Relaxed point defects in OsSbS (P21/c)

Each is one defect in a periodic cell, named by the atoms that it adds and removes. Nearby atoms may have rearranged, and its site needn't be the most stable one. Unless it was free, the lattice is the bulk crystal's, which may come from another functional.

One interstitial Sb atom (Os24S24Sb25, charge +1), loosely relaxed in r2SCAN+rVV10:
73
Lattice="1.6249 0 11.6005 8.5231 -6.1481 -5.7751 8.5231 6.1481 -5.7751" pbc="T T T"
S 11.518 0.85 -7.642
Os 13.645 -0.09 -7.511
Os 10.879 -3.139 -7.012
Os 10.849 2.989 -6.91
S 13.042 -2.257 -6.822
Sb 15.979 -0.84 -6.454
Sb 9.827 -0.71 -6.545
S 8.797 -3.075 -5.865
Sb 13.571 0.804 -5.018
S 10.341 2.243 -4.726
Os 12.651 -2.917 -4.614
Os 12.484 3.15 -4.61
Sb 10.508 -4.047 -4.471
Os 9.709 0.105 -4.011
Os 15.928 0.079 -3.974
S 11.89 -0.786 -3.911
Sb 8.583 3.759 -3.59
Sb 8.482 -2.114 -3.466
Sb 6.16 -3.889 -2.13
Sb 12.45 -3.89 -2.074
Sb 6.168 2.255 -2.122
Sb 12.38 2.254 -2.129
S 9.144 -5.411 -1.754
S 2.942 0.787 -1.832
S 9.177 0.798 -1.801
S 15.386 0.8 -1.797
Os 5.096 -0.092 -1.715
Os 11.327 -0.106 -1.724
Os 17.553 -0.119 -1.686
Os 8.524 -3.191 -1.092
Os 8.533 2.949 -1.091
S 4.478 -2.267 -1.019
S 10.69 -2.281 -1.041
S 10.688 3.854 -1.002
Sb 1.225 -0.845 -0.69
Sb 7.46 -0.809 -0.682
Sb 13.695 -0.809 -0.699
Sb 5.069 0.805 0.762
Sb 11.252 0.791 0.768
Sb 17.45 0.769 0.827
S 8.008 -3.89 1.084
Os 10.178 -2.987 1.138
S 8.039 2.246 1.103
S 14.203 2.253 1.091
Os 10.184 3.14 1.19
Os 7.394 0.074 1.794
Os 13.609 0.082 1.78
S 3.31 -0.868 1.892
S 9.546 -0.814 1.873
S 15.756 -0.844 1.905
Os 1.103 -0.085 1.853
S 9.545 5.306 1.882
Sb 12.549 -2.262 2.141
Sb 6.304 -2.278 2.184
Sb 6.398 3.877 2.238
Sb 12.536 3.87 2.207
Sb 10.104 -4.029 3.463
Sb 10.108 2.271 3.681
S 6.876 0.807 3.985
Os 2.8 -0.121 4.082
Os 9.023 -0.091 4.075
Os 6.194 -3.167 4.672
Os 6.26 2.976 4.696
S 8.243 -2.186 4.772
S 8.407 3.865 4.813
Sb 5.15 -0.807 5.089
Sb 2.727 0.775 6.536
Sb 8.946 0.785 6.569
S 5.715 2.247 6.882
Os 7.779 -2.949 7.016
Os 7.867 3.117 6.986
Os 5.072 0.079 7.578
S 7.202 -0.803 7.686

One interstitial Sb atom (Os24S24Sb25, charge +3), relaxed in r2SCAN+rVV10:
73
Lattice="1.6249 0 11.6005 8.5231 -6.1481 -5.7751 8.5231 6.1481 -5.7751" pbc="T T T"
S 11.454 0.828 -7.632
Os 13.61 -0.054 -7.524
Os 10.833 -3.138 -6.922
S 12.956 -2.192 -6.857
Os 10.84 2.996 -6.907
Sb 9.748 -0.794 -6.523
Sb 15.971 -0.765 -6.482
Sb 13.55 0.814 -5.032
S 10.26 2.174 -4.818
S 10.286 -3.823 -4.747
Os 12.467 -2.891 -4.627
Os 12.437 3.182 -4.597
Os 9.654 0.096 -4.031
Os 15.907 0.123 -3.999
S 11.807 -0.772 -3.909
Sb 8.585 -2.253 -3.61
Sb 14.834 -2.189 -3.565
Sb 8.402 3.876 -3.607
S 10.882 4.278 -3.229
Sb 6.163 -3.852 -2.153
Sb 6.143 2.325 -2.237
Sb 12.368 -3.804 -2.124
Sb 12.463 2.195 -2.067
S 2.954 0.827 -1.852
S 9.148 -5.318 -1.82
Os 5.126 -0.049 -1.8
S 9.15 0.84 -1.826
S 15.396 0.826 -1.798
Os 11.3 -0.066 -1.714
Os 17.544 -0.067 -1.707
Os 8.532 -3.156 -1.13
S 4.463 -2.235 -1.057
Os 8.5 3.03 -1.101
S 10.667 -2.238 -1.016
Sb 1.237 -0.781 -0.757
S 10.691 3.85 -0.818
Sb 7.485 -0.802 -0.736
Sb 13.672 -0.784 -0.695
Sb 5.49 1.283 0.446
Sb 11.227 0.811 0.795
Sb 17.441 0.823 0.763
S 8.017 -3.867 1.064
S 8.065 2.322 1.137
S 14.235 2.285 1.086
Os 10.165 -2.97 1.168
Os 10.166 3.181 1.25
Sb 3.752 -0.251 1.563
Os 1.139 0.096 1.745
Os 7.444 0.124 1.76
Os 13.593 0.115 1.785
S 9.553 -0.809 1.884
S 15.727 -0.778 1.868
S 9.534 5.365 1.893
Sb 6.342 -2.248 2.171
Sb 12.527 -2.25 2.183
Sb 12.549 3.894 2.21
Sb 10.089 -3.855 3.659
Sb 10.095 2.276 3.713
S 6.861 0.828 3.94
Os 2.801 -0.095 4.056
Os 9.018 -0.079 4.071
Os 6.209 3.007 4.644
Os 6.24 -3.145 4.663
S 8.367 3.904 4.746
S 8.395 -2.247 4.767
Sb 5.178 -0.786 5.064
Sb 8.901 0.795 6.541
Sb 2.721 0.833 6.564
S 5.672 2.271 6.831
Os 7.807 3.174 6.911
Os 7.867 -2.973 6.958
Os 5.073 0.098 7.548
S 7.223 -0.811 7.644

One interstitial Sb atom (Os24S24Sb25, charge +5), relaxed in r2SCAN+rVV10:
73
Lattice="1.6249 0 11.6005 8.5231 -6.1481 -5.7751 8.5231 6.1481 -5.7751" pbc="T T T"
S 11.44 0.783 -7.58
Os 13.601 -0.108 -7.52
Os 10.816 -3.162 -6.908
Os 10.8 2.976 -6.868
S 12.972 -2.277 -6.814
Sb 9.738 -0.816 -6.497
Sb 15.96 -0.802 -6.502
Sb 13.542 0.761 -5.069
S 10.295 -3.877 -4.716
S 10.28 2.259 -4.712
Os 12.462 3.174 -4.673
Os 12.45 -2.991 -4.624
Os 9.664 0.08 -4.01
Os 15.889 0.074 -4.011
S 11.802 -0.849 -3.942
Sb 8.602 -2.278 -3.605
Sb 8.578 3.886 -3.638
Sb 12.412 2.01 -2.463
Sb 6.144 2.275 -2.153
Sb 6.169 -3.894 -2.11
Sb 12.384 -3.847 -2.139
S 9.139 -5.32 -1.83
Os 5.079 -0.083 -1.75
S 2.942 0.845 -1.816
S 9.131 0.782 -1.832
S 15.387 0.809 -1.828
Os 11.292 -0.152 -1.72
Os 17.526 -0.078 -1.7
S 10.505 4.018 -1.203
Os 8.512 -3.168 -1.121
S 4.46 -2.261 -1.055
Os 8.523 2.982 -1.117
S 10.656 -2.302 -1.023
Sb 1.2 -0.765 -0.687
Sb 7.438 -0.805 -0.729
Sb 13.677 -0.814 -0.688
Sb 12.457 3.008 0.051
Sb 5.005 0.812 0.738
Sb 11.137 0.589 0.83
Sb 17.457 0.796 0.792
S 7.984 -3.891 1.071
S 7.992 2.262 1.06
Os 10.131 -2.989 1.182
Os 10.175 3.164 1.217
S 14.41 2.129 1.328
S 3.302 -0.785 1.825
Os 1.141 0.101 1.766
Os 7.37 0.089 1.764
Os 13.603 0.06 1.821
S 9.433 -0.907 1.939
S 15.755 -0.835 1.9
S 9.505 5.339 1.892
Sb 6.279 -2.256 2.14
Sb 12.512 -2.313 2.205
Sb 6.291 3.877 2.172
Sb 12.465 4.147 2.518
Sb 10.077 -3.882 3.672
Sb 10.082 2.254 3.697
S 6.914 0.882 3.92
Os 2.769 -0.065 4.029
Os 8.998 -0.096 4.081
Os 6.191 -3.163 4.613
Os 6.236 2.988 4.661
S 8.373 -2.264 4.783
S 8.382 3.886 4.77
Sb 5.214 -0.626 5.02
Sb 2.695 0.812 6.531
Sb 8.932 0.805 6.571
S 5.715 2.294 6.859
Os 7.851 -2.986 6.96
Os 7.858 3.165 6.963
Os 5.076 0.145 7.561
S 7.239 -0.783 7.671

One interstitial Sb atom (Os24S24Sb25, charge -1), loosely relaxed in r2SCAN+rVV10:
73
Lattice="1.6249 0 11.6005 8.5231 -6.1481 -5.7751 8.5231 6.1481 -5.7751" pbc="T T T"
S 11.389 0.775 -7.679
Os 13.536 -0.11 -7.563
Os 10.788 -3.164 -6.937
S 12.931 -2.279 -6.851
Os 10.772 2.928 -6.945
Sb 15.873 -0.818 -6.555
Sb 9.684 -0.824 -6.543
Sb 9.693 5.165 -6.312
Sb 13.386 0.79 -5.101
S 10.258 -3.899 -4.746
Os 12.413 -3.006 -4.654
S 10.252 2.223 -4.74
Os 12.396 3.145 -4.668
Os 9.609 0.059 -4.053
Os 15.629 0.141 -4.06
S 11.753 -0.843 -3.965
Sb 8.552 -2.295 -3.637
Sb 8.547 3.851 -3.62
Sb 6.105 -3.895 -2.163
Sb 12.345 -3.891 -2.18
Sb 12.337 2.232 -2.185
Sb 6.142 2.261 -2.181
S 9.12 0.78 -1.857
S 9.131 -5.363 -1.829
Os 5.157 -0.09 -1.777
Os 11.268 -0.135 -1.771
S 3.073 0.844 -1.786
S 15.275 0.804 -1.833
Os 17.375 -0.093 -1.558
Os 8.482 2.957 -1.173
Os 8.48 -3.184 -1.147
S 4.418 -2.279 -1.075
S 10.628 -2.285 -1.058
S 10.669 3.823 -1.101
Sb 7.444 -0.828 -0.728
Sb 13.627 -0.826 -0.742
Sb 11.217 0.697 0.723
Sb 4.993 0.794 0.714
Sb 17.405 0.798 0.827
S 7.908 -3.876 1.04
S 7.973 2.219 1.03
S 14.185 2.227 1.062
Os 10.169 3.002 1.076
Os 10.095 -2.989 1.152
Sb 9.358 5.281 1.545
Os 13.552 0.03 1.749
S 3.283 -0.823 1.806
Os 1.109 0.083 1.765
Os 7.324 0.065 1.753
S 9.466 -0.849 1.87
S 15.707 -0.843 1.864
Sb 6.234 -2.279 2.156
Sb 12.48 -2.314 2.168
Sb 6.217 3.881 2.152
Sb 12.483 3.852 2.158
Sb 10.041 2.232 3.603
Sb 9.992 -3.847 3.681
S 6.802 0.799 3.935
Os 2.783 -0.104 3.951
Os 8.952 -0.093 4.049
Os 6.148 -3.172 4.648
Os 6.175 2.966 4.63
S 8.287 -2.247 4.771
S 8.32 3.858 4.751
Sb 5.111 -0.818 5.047
Sb 2.755 0.902 6.363
Sb 8.888 0.784 6.529
S 5.689 2.245 6.835
Os 7.825 3.138 6.937
Os 7.814 -3.003 6.959
Os 5.108 0.103 7.518
S 7.219 -0.831 7.639
S 2.459 -0.083 8.905

One interstitial Sb atom (Os24S24Sb25, charge -3), loosely relaxed in r2SCAN+rVV10:
73
Lattice="1.6249 0 11.6005 8.5231 -6.1481 -5.7751 8.5231 6.1481 -5.7751" pbc="T T T"
S 11.487 0.842 -7.621
Os 13.615 -0.075 -7.503
Os 10.946 3.008 -6.956
Os 10.857 -3.106 -6.904
S 13.019 -2.244 -6.809
Sb 15.989 -0.929 -6.549
Sb 9.791 -0.776 -6.456
Sb 13.605 0.805 -5.025
Sb 7.367 0.885 -4.947
S 10.43 2.202 -4.88
S 10.387 -3.761 -4.695
Os 12.541 -2.912 -4.601
Os 12.567 3.144 -4.646
Os 9.707 0.044 -3.977
Os 15.946 0.104 -3.976
S 11.877 -0.785 -3.877
Sb 8.625 -2.238 -3.551
Sb 8.2 4.505 -3.579
S 9.644 2.933 -2.785
Sb 6.2 -3.877 -2.115
Sb 12.455 -3.778 -2.116
Sb 12.493 2.225 -2.139
Sb 6.193 2.261 -2.108
S 9.237 -5.231 -1.833
S 2.964 0.848 -1.822
S 15.426 0.832 -1.791
Os 5.107 -0.061 -1.712
Os 11.328 -0.117 -1.661
Os 17.576 -0.051 -1.662
S 9.121 0.621 -1.63
Os 8.543 -3.156 -1.061
S 10.691 -2.25 -0.968
S 4.537 -2.247 -1.04
Sb 10.768 3.959 -0.886
Os 8.377 2.711 -0.813
Sb 1.276 -0.795 -0.686
Sb 13.693 -0.768 -0.674
Sb 7.412 -0.857 -0.593
Sb 5.052 0.834 0.787
Sb 11.217 0.817 0.832
S 8.036 -3.897 1.112
S 14.239 2.316 1.105
Os 10.183 -2.978 1.226
S 7.979 2.24 1.323
Os 10.156 3.119 1.414
Os 1.239 0.3 1.699
Os 13.581 0.13 1.798
S 3.334 -0.763 1.854
S 15.683 -0.739 1.878
Os 7.371 0.065 1.901
S 9.558 5.334 1.945
S 9.528 -0.808 1.962
Sb 6.331 -2.283 2.233
Sb 12.539 -2.236 2.22
Sb 6.351 3.91 2.244
Sb 12.54 3.922 2.205
Sb 10.127 -3.851 3.706
Sb 10.141 2.283 3.82
Os 2.888 0.069 4.025
S 6.901 0.85 4.06
Os 9.054 -0.063 4.175
Os 6.307 -3.157 4.699
Os 6.246 3.035 4.722
S 8.424 -2.23 4.822
S 8.407 3.921 4.838
Sb 5.213 -0.758 5.091
Sb 8.97 -5.215 6.527
Sb 2.755 0.846 6.559
S 5.71 2.297 6.913
Os 7.894 -2.939 7.017
Os 7.821 3.23 6.987
Os 5.097 0.123 7.581
S 7.26 -0.762 7.706

One interstitial Sb atom (Os24S24Sb25, charge +2, atomic moments summing to 0.8 μB), relaxed in r2SCAN+rVV10:
73
Lattice="1.6249 0 11.6005 8.5231 -6.1481 -5.7751 8.5231 6.1481 -5.7751" pbc="T T T"
S 11.455 0.843 -7.652
Os 13.604 -0.05 -7.551
Os 10.832 3.011 -6.955
Os 10.83 -3.122 -6.927
S 12.964 -2.203 -6.856
Sb 9.759 -0.771 -6.528
Sb 15.926 -0.737 -6.495
Sb 13.558 0.782 -5.062
S 10.3 2.242 -4.823
S 10.277 -3.798 -4.743
Os 12.513 3.139 -4.695
Os 12.462 -2.9 -4.636
Os 9.671 0.13 -4.035
Os 15.91 0.116 -4.01
S 11.801 -0.797 -3.932
Sb 8.591 -2.22 -3.622
Sb 8.566 3.927 -3.622
S 11.309 3.829 -2.721
Sb 6.166 -3.845 -2.178
Sb 12.38 -3.845 -2.154
Sb 6.144 2.332 -2.216
Sb 12.685 2.005 -2.144
S 9.116 -5.281 -1.857
S 2.948 0.837 -1.859
Os 5.122 -0.041 -1.799
S 15.416 0.82 -1.804
S 9.155 0.872 -1.846
Os 11.309 -0.088 -1.729
Os 17.535 -0.054 -1.712
Os 8.524 -3.13 -1.136
S 4.478 -2.244 -1.109
Os 8.437 3.048 -1.085
S 10.668 -2.248 -1.024
Sb 1.207 -0.774 -0.756
Sb 7.483 -0.77 -0.746
Sb 13.676 -0.823 -0.684
S 10.357 4.182 -0.685
Sb 5.313 1.112 0.566
Sb 11.228 0.829 0.771
Sb 17.41 0.849 0.75
S 8.018 -3.859 1.058
S 8.021 2.306 1.126
S 14.241 2.296 1.07
Os 10.168 -2.963 1.167
Os 10.153 3.188 1.256
Sb 3.44 -0.477 1.476
Os 1.028 0.204 1.744
Os 7.439 0.13 1.758
Os 13.589 0.115 1.765
S 9.555 -0.793 1.876
S 15.741 -0.777 1.861
S 9.535 5.387 1.927
Sb 6.347 -2.233 2.143
Sb 12.531 -2.246 2.183
Sb 6.307 3.933 2.195
Sb 12.545 3.908 2.181
Sb 10.093 -3.84 3.662
Sb 10.09 2.286 3.715
S 6.863 0.827 3.94
Os 2.773 -0.122 4.075
Os 9.024 -0.067 4.068
Os 6.219 3 4.647
Os 6.282 -3.137 4.654
S 8.411 -2.224 4.763
S 8.377 3.914 4.757
Sb 5.176 -0.788 5.065
Sb 8.926 0.833 6.543
Sb 2.731 0.862 6.569
S 5.705 2.288 6.843
Os 7.861 -2.945 6.95
Os 7.851 3.194 6.929
Os 5.08 0.117 7.539
S 7.236 -0.778 7.639

One interstitial Sb atom (Os24S24Sb25, charge +4, atomic moments summing to 0.9 μB), relaxed in r2SCAN+rVV10:
73
Lattice="1.6249 0 11.6005 8.5231 -6.1481 -5.7751 8.5231 6.1481 -5.7751" pbc="T T T"
S 11.441 0.791 -7.591
Os 13.603 -0.101 -7.525
Os 10.817 -3.157 -6.91
Os 10.799 2.984 -6.887
S 12.973 -2.272 -6.817
Sb 9.735 -0.81 -6.501
Sb 15.96 -0.796 -6.501
Sb 13.543 0.766 -5.08
S 10.299 -3.875 -4.718
S 10.282 2.269 -4.719
Os 12.454 3.184 -4.686
Os 12.451 -2.987 -4.627
Os 9.668 0.087 -4.012
Os 15.885 0.083 -4.009
S 11.804 -0.847 -3.947
Sb 8.613 -2.271 -3.598
Sb 8.583 3.89 -3.629
Sb 12.474 1.981 -2.496
Sb 6.148 2.28 -2.152
Sb 6.172 -3.883 -2.112
Sb 12.385 -3.848 -2.138
S 9.142 -5.315 -1.827
Os 5.083 -0.076 -1.75
S 2.941 0.842 -1.82
S 9.142 0.796 -1.83
S 15.391 0.809 -1.82
Os 11.291 -0.159 -1.726
Os 17.527 -0.075 -1.699
S 10.517 4.03 -1.153
Os 8.513 -3.16 -1.115
S 4.459 -2.254 -1.065
Os 8.516 2.991 -1.114
S 10.657 -2.297 -1.012
Sb 1.206 -0.769 -0.694
Sb 7.441 -0.793 -0.721
Sb 13.673 -0.814 -0.686
Sb 12.407 2.865 0.032
Sb 5.001 0.814 0.737
Sb 11.104 0.577 0.844
Sb 17.467 0.798 0.79
S 7.98 -3.889 1.073
S 7.977 2.261 1.068
Os 10.13 -3.002 1.189
Os 10.116 3.183 1.239
S 14.447 2.123 1.281
S 3.301 -0.784 1.828
Os 1.143 0.105 1.765
Os 7.35 0.091 1.776
Os 13.609 0.062 1.817
S 15.759 -0.832 1.898
S 9.503 5.353 1.889
S 9.416 -0.927 1.955
Sb 6.277 -2.253 2.144
Sb 12.513 -2.307 2.202
Sb 6.29 3.881 2.173
Sb 12.481 4.12 2.464
Sb 10.08 -3.881 3.679
Sb 10.071 2.25 3.695
S 6.891 0.868 3.941
Os 2.772 -0.056 4.029
Os 8.987 -0.098 4.093
Os 6.205 -3.163 4.621
Os 6.23 2.997 4.663
S 8.379 -2.263 4.79
S 8.38 3.889 4.771
Sb 5.194 -0.666 5.033
Sb 2.704 0.816 6.533
Sb 8.936 0.813 6.572
S 5.715 2.293 6.857
Os 7.874 -2.98 6.969
Os 7.859 3.171 6.964
Os 5.084 0.141 7.563
S 7.25 -0.777 7.673

One interstitial Sb atom (Os24S24Sb25, charge -2, atomic moments summing to 0.8 μB), loosely relaxed in r2SCAN+rVV10:
73
Lattice="1.6249 0 11.6005 8.5231 -6.1481 -5.7751 8.5231 6.1481 -5.7751" pbc="T T T"
S 11.488 0.837 -7.619
Os 13.627 -0.069 -7.494
Os 10.853 -3.119 -6.9
Os 10.927 3.017 -6.94
S 13.008 -2.242 -6.804
Sb 15.982 -0.85 -6.459
Sb 9.785 -0.788 -6.467
Sb 13.606 0.808 -5.011
Sb 7.362 0.874 -4.956
S 10.503 2.118 -4.891
S 10.374 -3.794 -4.696
Os 12.529 -2.924 -4.598
Os 12.592 3.144 -4.644
Os 9.708 0.022 -3.982
Os 15.943 0.106 -3.954
S 11.876 -0.801 -3.872
Sb 8.62 -2.257 -3.546
Sb 8.187 4.42 -3.518
S 9.765 2.908 -2.911
Sb 6.19 -3.866 -2.113
Sb 12.443 -3.776 -2.11
Sb 12.522 2.214 -2.133
Sb 6.157 2.27 -2.121
S 9.218 -5.249 -1.788
S 2.957 0.84 -1.817
S 15.429 0.836 -1.767
Os 5.103 -0.061 -1.713
Os 11.319 -0.111 -1.664
Os 17.579 -0.053 -1.651
S 9.115 0.657 -1.673
Os 8.534 -3.159 -1.053
S 4.53 -2.239 -1.035
S 10.681 -2.243 -0.965
Os 8.371 2.844 -0.906
Sb 10.798 3.951 -0.896
Sb 1.276 -0.792 -0.67
Sb 13.688 -0.768 -0.67
Sb 7.421 -0.839 -0.612
Sb 5.038 0.828 0.786
Sb 11.217 0.817 0.829
S 8.036 -3.882 1.131
S 14.24 2.316 1.111
Os 10.182 -2.971 1.229
S 7.993 2.257 1.243
Os 10.151 3.124 1.393
Os 1.2 0.267 1.746
Os 13.586 0.13 1.804
S 3.328 -0.765 1.871
S 15.691 -0.743 1.883
Os 7.377 0.085 1.873
S 9.531 -0.8 1.952
S 9.561 5.336 1.957
Sb 6.343 -2.266 2.241
Sb 12.538 -2.235 2.223
Sb 6.349 3.903 2.236
Sb 12.538 3.921 2.212
Sb 10.121 -3.85 3.709
Sb 10.136 2.29 3.808
Os 2.874 0.071 4.036
S 6.904 0.858 4.041
Os 9.054 -0.057 4.159
Os 6.313 -3.151 4.707
Os 6.246 3.035 4.712
S 8.428 -2.224 4.824
S 8.406 3.92 4.838
Sb 5.217 -0.75 5.09
Sb 8.96 -5.23 6.548
Sb 2.749 0.849 6.57
S 5.698 2.293 6.902
Os 7.892 -2.94 7.02
Os 7.808 3.217 6.988
Os 5.093 0.12 7.584
S 7.258 -0.765 7.705

One interstitial S atom (Os24S25Sb24, charge +2), loosely relaxed in r2SCAN+rVV10:
73
Lattice="1.6249 0 11.6005 8.5231 -6.1481 -5.7751 8.5231 6.1481 -5.7751" pbc="T T T"
S 11.458 0.82 -7.586
Os 13.608 -0.078 -7.499
Os 10.82 -3.15 -6.893
Os 10.841 2.992 -6.851
S 12.965 -2.247 -6.794
Sb 9.758 -0.79 -6.482
Sb 15.964 -0.788 -6.464
Sb 13.542 0.793 -5.025
S 10.303 -3.869 -4.705
S 10.325 2.267 -4.678
Os 12.458 -2.983 -4.592
Os 12.502 3.16 -4.621
Os 9.672 0.098 -3.991
Os 15.89 0.102 -3.978
S 11.817 -0.812 -3.902
Sb 8.508 3.905 -3.696
Sb 8.604 -2.264 -3.594
Sb 12.538 2.147 -2.214
Sb 6.162 -3.871 -2.132
Sb 12.38 -3.85 -2.102
Sb 6.117 2.293 -2.136
S 10.432 3.799 -1.859
S 9.15 -5.321 -1.815
S 2.938 0.83 -1.823
S 9.127 0.802 -1.811
S 15.391 0.812 -1.775
Os 5.085 -0.075 -1.729
Os 11.309 -0.067 -1.693
Os 17.535 -0.065 -1.671
Os 8.527 -3.157 -1.107
Os 8.464 3.005 -1.127
S 4.478 -2.251 -1.016
S 10.673 -2.248 -0.996
Sb 1.233 -0.777 -0.72
Sb 7.445 -0.798 -0.703
Sb 13.667 -0.792 -0.666
S 11.561 4.068 -0.21
Sb 5.04 0.832 0.754
Sb 11.213 0.816 0.806
Sb 17.452 0.821 0.808
S 8.009 -3.873 1.088
S 8.008 2.285 1.096
S 14.224 2.288 1.101
Os 10.161 -2.972 1.192
Os 10.145 3.214 1.296
S 3.34 -0.771 1.81
Os 1.16 0.109 1.766
Os 7.387 0.1 1.782
Os 13.583 0.113 1.811
S 9.533 -0.797 1.899
S 15.729 -0.792 1.905
S 9.501 5.37 1.937
Sb 6.337 -2.253 2.184
Sb 12.518 -2.247 2.222
Sb 6.299 3.894 2.193
Sb 12.58 3.9 2.348
Sb 10.083 -3.856 3.69
Sb 10.094 2.283 3.751
S 6.904 0.878 3.952
Os 2.779 -0.132 4.063
Os 9.03 -0.07 4.091
Os 6.272 -3.153 4.668
Os 6.218 3.009 4.678
S 8.404 -2.245 4.795
S 8.365 3.91 4.788
Sb 5.303 -0.727 5.058
Sb 8.927 0.802 6.586
Sb 2.712 0.85 6.587
S 5.686 2.28 6.877
Os 7.867 -2.972 6.987
Os 7.823 3.166 6.968
Os 5.07 0.106 7.571
S 7.232 -0.805 7.694

One interstitial S atom (Os24S25Sb24, charge +4), relaxed in r2SCAN+rVV10:
73
Lattice="1.6249 0 11.6005 8.5231 -6.1481 -5.7751 8.5231 6.1481 -5.7751" pbc="T T T"
S 11.458 0.8 -7.621
Os 13.608 -0.113 -7.51
Os 10.818 -3.18 -6.916
Os 10.814 2.972 -6.923
S 12.971 -2.282 -6.803
Sb 9.75 -0.826 -6.572
Sb 15.963 -0.797 -6.491
Sb 13.522 0.804 -5.037
S 10.307 2.279 -4.78
S 10.299 -3.91 -4.727
Os 12.434 -2.987 -4.612
Os 12.453 3.158 -4.621
Os 9.66 0.078 -4.09
S 11.825 -0.823 -3.95
Os 15.889 0.102 -4.002
Sb 8.604 -2.304 -3.649
Sb 8.576 3.892 -3.626
Sb 14.697 -2.146 -3.506
Sb 6.148 -3.933 -2.178
S 9.455 1.08 -2.181
Sb 12.369 -3.888 -2.114
Sb 6.121 2.244 -2.135
Sb 12.432 2.305 -2.137
S 9.164 -5.355 -1.828
S 2.897 0.805 -1.846
S 15.393 0.827 -1.797
Os 5.034 -0.105 -1.743
Os 11.355 -0.057 -1.749
Os 17.526 -0.091 -1.701
Os 8.529 -3.191 -1.123
S 4.412 -2.302 -1.061
Os 8.503 2.866 -1.052
S 10.696 -2.261 -1.002
S 10.705 3.901 -0.959
Sb 7.164 -1.106 -0.766
Sb 1.217 -0.808 -0.735
Sb 13.695 -0.782 -0.67
S 8.622 0.666 -0.1
Sb 4.978 0.817 0.757
Sb 11.282 0.806 0.796
Sb 17.452 0.786 0.789
S 8.029 -3.91 1.081
S 14.235 2.259 1.087
Os 10.159 -2.984 1.183
Os 10.163 3.205 1.212
S 7.961 2.538 1.336
Os 1.146 0.067 1.771
Os 13.616 0.076 1.805
Os 7.359 0.154 1.789
S 3.303 -0.817 1.868
S 15.756 -0.827 1.898
S 9.538 5.372 1.898
S 9.569 -0.876 1.987
Sb 6.307 -2.28 2.176
Sb 12.543 -2.289 2.198
Sb 12.536 3.874 2.203
Sb 10.077 -3.89 3.676
Sb 10.077 2.272 3.697
S 6.846 0.814 4.011
Os 2.778 -0.105 4.067
Os 8.998 -0.097 4.08
Os 6.235 -3.153 4.671
Os 6.213 2.988 4.688
S 8.383 -2.272 4.788
S 8.37 3.88 4.785
Sb 5.146 -0.807 5.084
Sb 2.714 0.806 6.55
Sb 8.906 0.788 6.559
S 5.704 2.254 6.874
Os 7.859 -2.992 6.968
Os 7.862 3.149 6.984
Os 5.064 0.08 7.568
S 7.206 -0.822 7.661

One interstitial S atom (Os24S25Sb24, charge -2), loosely relaxed in r2SCAN+rVV10:
73
Lattice="1.6249 0 11.6005 8.5231 -6.1481 -5.7751 8.5231 6.1481 -5.7751" pbc="T T T"
Sb 15.797 0.82 -10.642
S 11.39 0.797 -7.678
Os 13.514 -0.099 -7.548
Os 10.795 -3.18 -6.952
Os 10.798 2.962 -6.948
S 12.94 -2.271 -6.841
Sb 9.709 -0.814 -6.556
Sb 15.905 -0.843 -6.62
Sb 13.452 0.778 -5.068
S 10.285 2.234 -4.761
S 10.289 -3.898 -4.739
Os 12.434 3.143 -4.66
Os 12.441 -3.007 -4.648
Os 15.751 0.055 -4.183
Os 9.637 0.056 -4.06
S 11.783 -0.844 -3.963
Sb 8.584 3.858 -3.666
Sb 8.575 -2.287 -3.635
Sb 12.383 -3.885 -2.168
Sb 12.391 2.22 -2.187
Sb 6.13 2.254 -2.186
Sb 6.113 -3.89 -2.149
S 15.426 0.748 -1.879
S 2.975 0.813 -1.869
S 9.14 0.772 -1.872
S 9.165 -5.359 -1.823
Os 5.106 -0.092 -1.769
Os 11.294 -0.13 -1.765
Os 17.508 -0.06 -1.352
Os 8.483 2.927 -1.239
Os 8.507 -3.18 -1.146
S 4.429 -2.274 -1.072
S 10.686 3.811 -1.142
S 10.658 -2.288 -1.047
Sb 7.441 -0.828 -0.752
Sb 13.687 -0.794 -0.761
Sb 1.298 -0.85 -0.598
Sb 5.003 0.788 0.714
Sb 11.218 0.755 0.716
S 7.951 -3.917 1.017
S 7.979 2.218 0.993
S 14.198 2.254 1.05
Os 10.123 3.068 1.008
S 9.277 5.329 1.051
Os 10.124 -3.023 1.164
Os 7.35 0.06 1.733
Os 13.557 0.057 1.736
S 3.324 -0.828 1.83
Os 1.175 0.096 1.788
S 9.497 -0.842 1.855
S 15.709 -0.842 1.906
Sb 6.281 -2.302 2.145
Sb 6.286 3.865 2.128
Sb 12.495 -2.293 2.162
Sb 12.436 3.894 2.15
Sb 10.038 2.312 3.582
Sb 10.033 -3.89 3.695
S 6.838 0.81 3.924
Os 2.818 -0.094 3.995
Os 8.986 -0.073 4.033
Os 6.203 -3.18 4.631
Os 6.211 2.986 4.622
S 8.342 -2.248 4.775
S 8.364 3.904 4.794
Sb 5.151 -0.83 5.042
Sb 2.756 0.849 6.444
Sb 8.915 0.799 6.52
S 5.694 2.26 6.825
Os 7.833 3.137 6.944
Os 7.828 -2.971 6.981
Os 5.112 0.107 7.51
S 7.224 -0.811 7.634
S 2.067 -0.414 8.687
